Relaxed structures: Fm-3m TiN(100) on I4122 CdAs2(110)

12 cells of TiN(100) on 4 of CdAs2(110), with [01-2] along [001]; the film is strained by +3.7% and −4.6% in the plane and +0.4% along its normal. The learned potential PET-MAD placed the film on the substrate, for up to three pairs of terminations. DFT then relaxed up to 6 Å on each side of the interface, with the rest of the substrate held and the rest of the film rigid, and the same atoms of each slab alone.

The interface (64 As, 32 Cd, 72 N and 72 Ti atoms), relaxed in r2SCAN+rVV10:
240
Lattice="-9.4017 0 0 -4.7008 -11.3092 0 0 0 48" pbc="T T F"
Cd -9.381 -0.051 6.866
Cd -4.68 -0.051 6.866
As -8.767 -6.669 8.205
As -4.066 -6.669 8.205
As -10.038 -4.636 8.201
As -5.338 -4.636 8.201
As -12.241 -10.188 8.333
As -7.54 -10.188 8.333
As -6.566 -1.121 8.347
As -1.865 -1.121 8.347
Cd -10.473 -8.311 9.38
Cd -5.772 -8.311 9.38
Cd -8.332 -3.005 9.387
Cd -3.631 -3.005 9.387
As -13.525 -10.235 10.409
As -8.825 -10.235 10.409
As -7.667 -6.707 10.374
As -2.966 -6.707 10.374
As -11.137 -4.607 10.375
As -6.436 -4.607 10.375
As -5.271 -1.075 10.419
As -0.57 -1.075 10.419
Cd -9.402 -5.655 12.153
Cd -4.701 -5.655 12.153
Cd -7.051 0 12.153
Cd -2.35 0 12.153
As -9.989 -10.238 13.909
As -5.288 -10.238 13.909
As -11.165 -6.726 13.909
As -6.464 -6.726 13.909
As -7.639 -4.583 13.909
As -2.938 -4.583 13.909
As -8.814 -1.071 13.909
As -4.113 -1.071 13.909
Cd -8.227 -8.482 14.981
Cd -3.526 -8.482 14.981
Cd -5.876 -2.827 14.981
Cd -1.175 -2.827 14.981
As -11.164 -10.238 16.052
As -6.464 -10.238 16.052
As -9.989 -6.726 16.052
As -5.288 -6.726 16.052
As -8.814 -4.583 16.052
As -4.113 -4.583 16.052
As -7.639 -1.071 16.052
As -2.938 -1.071 16.052
Cd -7.051 -5.655 17.808
Cd -2.35 -5.655 17.808
Cd -4.701 0 17.808
Cd 0 0 17.808
As -12.34 -10.238 19.564
As -7.639 -10.238 19.564
As -8.814 -6.726 19.564
As -4.113 -6.726 19.564
As -9.989 -4.583 19.564
As -5.288 -4.583 19.564
As -6.464 -1.071 19.564
As -1.763 -1.071 19.564
Cd -10.577 -8.482 20.635
Cd -5.876 -8.482 20.635
Cd -8.226 -2.827 20.635
Cd -3.526 -2.827 20.635
As -13.515 -10.238 21.707
As -8.814 -10.238 21.707
As -7.639 -6.726 21.707
As -2.938 -6.726 21.707
As -11.165 -4.583 21.707
As -6.464 -4.583 21.707
As -5.288 -1.071 21.707
As -0.588 -1.071 21.707
Cd -9.44 -5.71 23.382
Cd -4.702 -5.681 23.422
Cd -11.722 -11.259 23.504
Cd -7.037 -11.268 23.464
As -7.654 -4.559 25.017
As -11.213 -6.796 25.098
As -2.914 -4.567 25.105
As -6.435 -6.676 25.194
As -8.84 -1.137 25.191
As -5.267 -10.259 25.266
As -3.981 -0.958 25.403
As -10.038 -10.248 25.451
Cd -5.917 -2.636 25.844
Cd -7.962 -8.68 26.23
Cd -1.34 -2.684 26.346
Cd -12.929 -8.608 26.433
As -9.69 -6.838 27.074
As -8.996 -4.572 27.113
As -4.024 -4.467 27.313
As -5.342 -6.628 27.421
As -7.723 -1.25 27.397
As -6.244 -10.23 27.529
As -11.295 -10.432 27.577
As -2.91 -0.941 27.629
Cd -6.671 -4.199 28.171
Cd -11.905 -6.489 28.251
N -7.01 -4.261 30.434
N -6.632 -10.871 30.515
Ti -11.281 -10.816 30.497
N -9.356 -9.903 30.461
N -12.125 -8.978 30.493
N -5.464 -8.057 30.499
N -8.197 -7.094 30.45
N -10.912 -6.116 30.5
N -4.284 -5.212 30.53
N -9.758 -3.316 30.458
N -3.098 -2.395 30.503
N -5.833 -1.438 30.455
N -8.594 -0.484 30.493
Ti -3.868 -0.498 30.514
Ti -4.7 -9.95 30.568
Ti -7.414 -8.985 30.588
Ti -10.144 -8.019 30.579
Ti -3.586 -7.154 30.636
Ti -6.26 -6.197 30.575
Ti -8.987 -5.205 30.583
Ti -2.291 -4.242 30.617
Ti -4.986 -3.304 30.608
Ti -7.802 -2.321 30.562
Ti -1.159 -1.45 30.598
N -11.322 -10.857 32.567
Ti -6.639 -10.871 32.633
Ti -9.393 -9.937 32.61
N -4.68 -9.927 32.585
Ti -12.126 -8.998 32.628
N -7.424 -8.984 32.585
N -10.153 -8.035 32.578
Ti -5.459 -8.038 32.647
Ti -8.181 -7.083 32.627
N -3.494 -7.101 32.622
Ti -10.944 -6.151 32.616
N -6.24 -6.151 32.59
N -8.978 -5.205 32.584
Ti -4.295 -5.224 32.638
Ti -7.012 -4.262 32.603
N -2.318 -4.261 32.602
Ti -9.752 -3.318 32.626
N -5.057 -3.313 32.594
N -7.787 -2.372 32.572
Ti -3.103 -2.368 32.638
Ti -5.824 -1.406 32.601
N -1.132 -1.434 32.589
Ti -8.549 -0.478 32.62
N -3.88 -0.49 32.572
Ti -11.323 -10.858 34.692
N -6.627 -10.861 34.749
N -9.367 -9.915 34.738
Ti -4.664 -9.924 34.696
N -12.11 -8.975 34.746
Ti -7.404 -8.975 34.688
Ti -10.149 -8.03 34.685
N -8.195 -7.093 34.742
Ti -3.501 -7.091 34.709
N -10.934 -6.15 34.743
Ti -6.245 -6.15 34.691
Ti -8.967 -5.202 34.683
N -7.017 -4.259 34.733
Ti -2.305 -4.264 34.695
N -9.755 -3.319 34.744
Ti -5.055 -3.324 34.691
Ti -7.803 -2.374 34.68
N -3.098 -2.379 34.75
N -5.839 -1.437 34.736
Ti -1.143 -1.436 34.689
N -8.583 -0.494 34.743
Ti -3.887 -0.494 34.694
N -5.454 -8.039 34.753
N -4.276 -5.205 34.753
N -11.324 -10.861 36.822
N -4.665 -9.918 36.822
N -7.407 -8.976 36.822
N -10.149 -8.033 36.822
N -3.489 -7.091 36.822
N -6.232 -6.149 36.822
N -8.974 -5.206 36.822
N -2.314 -4.264 36.822
N -5.056 -3.321 36.822
N -7.798 -2.379 36.822
N -1.139 -1.436 36.822
N -3.881 -0.494 36.822
Ti -6.626 -10.86 36.851
Ti -9.368 -9.918 36.851
Ti -12.11 -8.975 36.851
Ti -5.451 -8.033 36.851
Ti -8.193 -7.09 36.851
Ti -10.935 -6.148 36.851
Ti -4.276 -5.205 36.851
Ti -7.018 -4.263 36.851
Ti -9.76 -3.321 36.851
Ti -3.1 -2.378 36.851
Ti -5.842 -1.436 36.851
Ti -8.585 -0.493 36.851
Ti -11.325 -10.86 38.936
Ti -4.665 -9.918 38.936
Ti -7.407 -8.975 38.936
Ti -10.149 -8.033 38.936
Ti -3.49 -7.09 38.936
Ti -6.232 -6.148 38.936
Ti -8.974 -5.205 38.936
Ti -2.315 -4.263 38.936
Ti -5.057 -3.321 38.936
Ti -7.799 -2.378 38.936
Ti -1.139 -1.436 38.936
Ti -3.882 -0.493 38.936
N -6.622 -10.861 38.957
N -9.364 -9.918 38.957
N -12.107 -8.976 38.957
N -5.447 -8.033 38.957
N -8.189 -7.091 38.957
N -10.931 -6.148 38.957
N -4.272 -5.206 38.957
N -7.014 -4.264 38.957
N -9.756 -3.321 38.957
N -3.096 -2.379 38.957
N -5.839 -1.436 38.957
N -8.581 -0.494 38.957
Ti -6.623 -10.86 40.942
Ti -9.365 -9.918 40.942
Ti -12.107 -8.975 40.942
Ti -5.448 -8.033 40.942
Ti -8.19 -7.09 40.942
Ti -10.932 -6.148 40.942
Ti -4.272 -5.206 40.942
Ti -7.015 -4.263 40.942
Ti -9.757 -3.321 40.942
Ti -3.097 -2.378 40.942
Ti -5.839 -1.436 40.942
Ti -8.582 -0.493 40.942
N -11.322 -10.858 41.132
N -4.662 -9.916 41.132
N -7.405 -8.973 41.132
N -10.147 -8.031 41.132
N -3.487 -7.089 41.132
N -6.229 -6.146 41.132
N -8.972 -5.204 41.132
N -2.312 -4.261 41.132
N -5.054 -3.319 41.132
N -7.796 -2.376 41.132
N -1.137 -1.434 41.132
N -3.879 -0.491 41.132

The strained slab of Fm-3m TiN(100) alone (72 N and 72 Ti atoms), relaxed in r2SCAN+rVV10:
144
Lattice="-9.4017 0 0 -4.7008 -11.3092 0 0 0 24" pbc="T T F"
N -6.619 -10.859 6.661
N -9.362 -9.917 6.661
N -12.104 -8.974 6.661
N -5.445 -8.032 6.661
N -8.186 -7.09 6.661
N -10.929 -6.147 6.662
N -4.269 -5.205 6.662
N -7.012 -4.262 6.662
N -9.753 -3.32 6.661
N -3.094 -2.377 6.661
N -5.836 -1.435 6.661
N -8.579 -0.492 6.661
Ti -11.32 -10.859 6.838
Ti -4.661 -9.917 6.838
Ti -7.403 -8.975 6.839
Ti -10.145 -8.032 6.839
Ti -3.486 -7.09 6.839
Ti -6.228 -6.147 6.839
Ti -8.97 -5.205 6.839
Ti -2.311 -4.262 6.839
Ti -5.053 -3.32 6.839
Ti -7.795 -2.377 6.839
Ti -1.136 -1.435 6.839
Ti -3.877 -0.492 6.839
N -11.32 -10.859 8.817
N -4.661 -9.917 8.817
N -7.403 -8.974 8.817
N -10.145 -8.032 8.817
N -3.485 -7.089 8.817
N -6.227 -6.147 8.817
N -8.97 -5.205 8.817
N -2.31 -4.262 8.817
N -5.053 -3.32 8.817
N -7.794 -2.377 8.817
N -1.135 -1.435 8.817
N -3.877 -0.492 8.817
Ti -6.619 -10.859 8.859
Ti -9.362 -9.917 8.859
Ti -12.104 -8.975 8.859
Ti -5.444 -8.032 8.859
Ti -8.185 -7.089 8.859
Ti -10.928 -6.147 8.859
Ti -4.269 -5.205 8.859
Ti -7.012 -4.262 8.859
Ti -9.753 -3.32 8.859
Ti -3.094 -2.377 8.859
Ti -5.835 -1.434 8.859
Ti -8.577 -0.492 8.859
Ti -11.32 -10.859 10.909
Ti -4.66 -9.917 10.909
Ti -7.402 -8.974 10.908
Ti -10.145 -8.032 10.909
Ti -3.485 -7.09 10.909
Ti -6.228 -6.147 10.909
Ti -8.97 -5.205 10.909
Ti -2.31 -4.262 10.909
Ti -5.051 -3.319 10.909
Ti -7.794 -2.377 10.908
Ti -1.135 -1.435 10.908
Ti -3.877 -0.493 10.909
N -6.619 -10.859 10.973
N -9.361 -9.917 10.973
N -12.103 -8.974 10.973
N -5.444 -8.032 10.973
N -8.186 -7.09 10.973
N -10.928 -6.147 10.973
N -4.269 -5.205 10.973
N -7.011 -4.262 10.973
N -9.753 -3.32 10.973
N -3.094 -2.377 10.973
N -5.836 -1.435 10.973
N -8.578 -0.493 10.973
N -11.318 -10.859 13.047
N -4.659 -9.917 13.047
N -7.401 -8.974 13.047
N -10.143 -8.032 13.047
N -3.484 -7.09 13.047
N -6.226 -6.147 13.047
N -8.968 -5.205 13.047
N -2.308 -4.262 13.047
N -5.051 -3.32 13.047
N -7.793 -2.377 13.047
N -1.133 -1.435 13.047
N -3.875 -0.493 13.047
Ti -6.62 -10.859 13.076
Ti -9.362 -9.916 13.076
Ti -12.104 -8.974 13.076
Ti -5.445 -8.031 13.076
Ti -8.187 -7.089 13.076
Ti -10.929 -6.146 13.076
Ti -4.27 -5.204 13.076
Ti -7.012 -4.261 13.076
Ti -9.754 -3.319 13.076
Ti -3.095 -2.377 13.076
Ti -5.837 -1.434 13.076
Ti -8.579 -0.492 13.076
Ti -11.319 -10.859 15.16
N -6.616 -10.859 15.182
N -9.358 -9.917 15.182
Ti -4.659 -9.916 15.16
N -12.101 -8.974 15.182
Ti -7.402 -8.974 15.16
Ti -10.144 -8.031 15.16
N -5.441 -8.032 15.182
N -8.183 -7.09 15.182
Ti -3.484 -7.089 15.16
N -10.925 -6.147 15.182
Ti -6.226 -6.147 15.16
Ti -8.968 -5.204 15.16
N -4.266 -5.205 15.182
N -7.008 -4.262 15.182
Ti -2.309 -4.262 15.16
N -9.75 -3.32 15.182
Ti -5.051 -3.319 15.16
Ti -7.793 -2.377 15.16
N -3.091 -2.377 15.182
N -5.833 -1.435 15.182
Ti -1.134 -1.434 15.16
N -8.575 -0.492 15.182
Ti -3.876 -0.492 15.16
Ti -6.617 -10.859 17.167
Ti -9.359 -9.916 17.167
Ti -12.101 -8.974 17.167
Ti -5.442 -8.032 17.167
Ti -8.184 -7.089 17.167
Ti -10.926 -6.147 17.167
Ti -4.267 -5.204 17.167
Ti -7.009 -4.262 17.167
Ti -9.751 -3.319 17.167
Ti -3.092 -2.377 17.167
Ti -5.834 -1.435 17.167
Ti -8.576 -0.492 17.167
N -11.316 -10.857 17.356
N -4.657 -9.915 17.356
N -7.399 -8.972 17.356
N -10.141 -8.03 17.356
N -3.481 -7.087 17.356
N -6.223 -6.145 17.356
N -8.966 -5.202 17.356
N -2.306 -4.26 17.356
N -5.048 -3.317 17.356
N -7.79 -2.375 17.356
N -1.131 -1.433 17.356
N -3.873 -0.49 17.356
